Relaxed point defects in HgAl2F6 (Fd-3m)

Each is one defect in a periodic cell, named by the atoms that it adds and removes. Nearby atoms may have rearranged, and its site needn't be the most stable one. Unless it was free, the lattice is the bulk crystal's, which may come from another functional.

One interstitial H atom (Al16F48HHg8, charge +1), loosely relaxed in HSE06:
73
Lattice="0 9.7249 0 -9.7249 0 0 0 0 9.7249" pbc="T T T"
Al -2.444 7.283 0.008
F -6.097 3.63 0.543
F -1.223 8.504 0.582
F -6.736 1.203 1.176
Hg -3.671 1.224 1.199
F -0.583 1.206 1.198
F -8.524 2.991 1.175
F -3.656 4.293 1.206
Hg -8.503 6.056 1.199
F -5.434 6.071 1.206
F -1.86 6.087 1.223
F -3.64 7.868 1.223
F -8.522 9.144 1.198
F -1.233 3.657 1.841
F -6.07 8.495 1.841
Al -0.018 2.456 2.374
Al -2.444 4.872 2.419
Al -4.856 7.283 2.419
Al -7.272 9.71 2.374
F -8.529 1.198 2.96
F -3.64 6.088 3.004
H -1.552 8.204 3.311
F -6.109 0.552 3.632
F -1.254 1.866 3.609
F -9.175 3.619 3.631
Hg -6.092 3.635 3.609
F -3.022 3.658 3.631
F -1.223 5.446 3.641
F -6.07 6.706 3.631
F -7.864 8.474 3.611
F -4.281 8.505 3.641
F -3.665 1.206 4.281
F -8.522 6.062 4.28
Hg -0.6 9.125 4.259
Al -2.49 2.456 4.846
Al -0.018 4.846 4.845
Al -7.272 7.238 4.846
Al -4.881 9.71 4.845
F -1.232 3.62 5.412
F -6.108 8.495 5.412
Hg -8.678 1.046 5.918
F -5.489 1.196 6.056
F -1.905 1.198 6.059
F -3.688 2.991 6.065
F -8.531 4.239 6.056
F -6.736 6.04 6.064
Hg -3.672 6.056 6.091
F -0.583 6.062 6.066
F -8.53 7.822 6.059
F -3.665 9.144 6.066
F -6.119 3.608 6.695
F -1.254 8.473 6.726
Al -4.894 2.419 7.281
Al -7.308 4.832 7.28
Al -0.018 7.237 7.317
Al -2.49 9.71 7.317
F -3.687 1.204 7.853
F -8.524 6.04 7.852
F -1.232 0.552 8.481
F -6.119 1.834 8.47
F -7.893 3.608 8.469
F -4.319 3.63 8.492
Hg -1.247 3.635 8.49
F -6.098 5.407 8.491
F -1.233 6.705 8.518
F -9.176 8.494 8.481
Hg -6.093 8.479 8.489
F -3.022 8.495 8.519
F -8.532 1.195 9.099
F -3.657 6.071 9.155
Al -7.308 2.419 9.693
Al -4.875 4.852 9.713
Al -0.018 9.709 9.707

One interstitial H atom (Al16F48HHg8, atomic moments summing to 0.5 μB), relaxed in HSE06:
73
Lattice="0 9.7249 0 -9.7249 0 0 0 0 9.7249" pbc="T T T"
F -6.058 3.658 0.525
F -1.189 8.524 0.529
F -6.698 1.225 1.157
Hg -3.629 1.226 1.181
F -0.551 1.23 1.162
F -8.491 3.018 1.157
F -3.623 4.308 1.171
Hg -8.49 6.087 1.181
F -5.408 6.093 1.171
F -1.839 6.094 1.173
F -3.62 7.877 1.173
F -8.484 9.164 1.162
F -1.191 3.671 1.811
F -6.043 8.525 1.812
Al -7.265 0.01 2.374
Al -9.706 2.449 2.373
Al -2.408 4.883 2.388
Al -4.832 7.307 2.388
F -8.473 1.243 2.933
F -3.619 6.096 2.962
F -6.064 0.581 3.602
F -1.219 1.892 3.576
F -9.135 3.65 3.601
Hg -6.062 3.655 3.601
F -2.989 3.673 3.604
F -1.188 5.446 3.603
F -6.043 6.727 3.604
F -7.824 8.497 3.576
F -4.269 8.527 3.604
Hg -1.132 8.584 3.664
F -3.631 1.23 4.248
F -8.485 6.084 4.248
H -9.693 0.025 4.84
Al -4.846 0.012 4.818
Al -2.421 2.451 4.813
Al -9.703 4.869 4.817
Al -7.264 7.295 4.813
F -1.192 3.651 5.387
F -6.063 8.522 5.388
Hg -8.552 1.164 5.972
F -5.418 1.227 6.03
F -1.865 1.241 6.045
F -3.636 3.016 6.029
F -8.487 4.297 6.028
F -6.7 6.078 6.029
Hg -3.627 6.089 6.042
F -0.55 6.086 6.031
F -8.474 7.851 6.045
F -3.628 9.166 6.032
F -6.056 3.659 6.681
F -1.217 8.498 6.7
Al -4.846 2.442 7.249
Al -7.273 4.868 7.248
Al -2.421 0.01 7.256
Al -9.705 7.293 7.255
F -3.635 1.226 7.826
F -8.49 6.079 7.826
F -1.193 0.58 8.457
F -6.057 1.87 8.462
F -7.846 3.657 8.46
F -4.273 3.658 8.464
Hg -1.197 3.655 8.458
F -6.057 5.443 8.464
F -1.191 6.727 8.475
F -9.135 8.52 8.457
Hg -6.061 8.519 8.458
F -2.988 8.524 8.475
F -8.489 1.225 9.102
F -3.624 6.091 9.115
Al -9.703 0.011 9.675
Al -7.273 2.442 9.672
Al -4.841 4.874 9.681
Al -2.407 7.308 9.686

One interstitial H atom (Al16F48HHg8, charge -1), relaxed in HSE06:
73
Lattice="0 9.7249 0 -9.7249 0 0 0 0 9.7249" pbc="T T T"
F -6.083 3.634 0.541
F -1.214 8.501 0.542
F -6.745 1.179 1.139
F -0.615 1.28 1.051
F -8.536 2.97 1.137
F -8.435 9.099 1.054
Hg -3.66 1.201 1.227
F -3.637 4.272 1.175
Hg -8.517 6.056 1.226
F -5.446 6.081 1.174
F -1.855 6.059 1.182
F -3.657 7.864 1.182
F -1.195 3.6 1.89
F -6.116 8.524 1.893
Al -2.399 4.817 2.398
Al -4.899 7.318 2.398
Al -7.471 0.178 2.512
Al -9.538 2.245 2.509
H -9.2 0.519 2.716
F -3.657 6.06 2.928
F -7.811 1.905 3.218
F -5.989 0.517 3.621
F -2.979 3.621 3.636
F -9.201 3.728 3.616
F -6.095 6.738 3.636
Hg -1.214 8.503 3.61
F -1.156 1.852 3.697
Hg -5.911 3.806 3.672
F -1.259 5.459 3.652
F -4.256 8.458 3.652
F -7.865 8.562 3.701
F -3.599 1.189 4.29
F -8.527 6.118 4.289
Al -0.015 4.877 4.832
Al -4.838 9.7 4.834
Al -2.401 2.424 4.852
Al -7.291 7.315 4.853
F -1.221 3.662 5.443
F -6.051 8.492 5.445
Hg -8.527 1.188 6.049
F -8.507 4.299 6.046
Hg -3.658 6.058 6.028
F -5.414 1.206 6.051
F -1.855 1.209 6.08
F -3.63 2.988 6.068
F -6.728 6.083 6.066
F -0.575 6.073 6.069
F -8.504 7.859 6.083
F -3.639 9.14 6.069
F -6.076 3.636 6.7
F -1.235 8.478 6.693
Al -4.856 2.42 7.267
Al -7.295 4.856 7.265
Al -0.006 7.282 7.277
Al -2.429 9.708 7.277
F -8.514 6.063 7.85
F -3.645 1.202 7.85
F -1.208 0.542 8.455
F -6.072 1.857 8.471
F -7.858 3.636 8.467
F -4.293 3.641 8.481
Hg -1.208 3.638 8.534
F -6.076 5.421 8.48
F -1.225 6.711 8.487
F -9.171 8.499 8.459
Hg -6.078 8.507 8.535
F -3.004 8.491 8.487
F -8.499 1.208 9.06
F -3.649 6.068 9.135
Al -9.708 0.004 9.7
Al -7.304 2.409 9.69
Al -4.866 4.852 9.709
Al -2.431 7.285 9.714
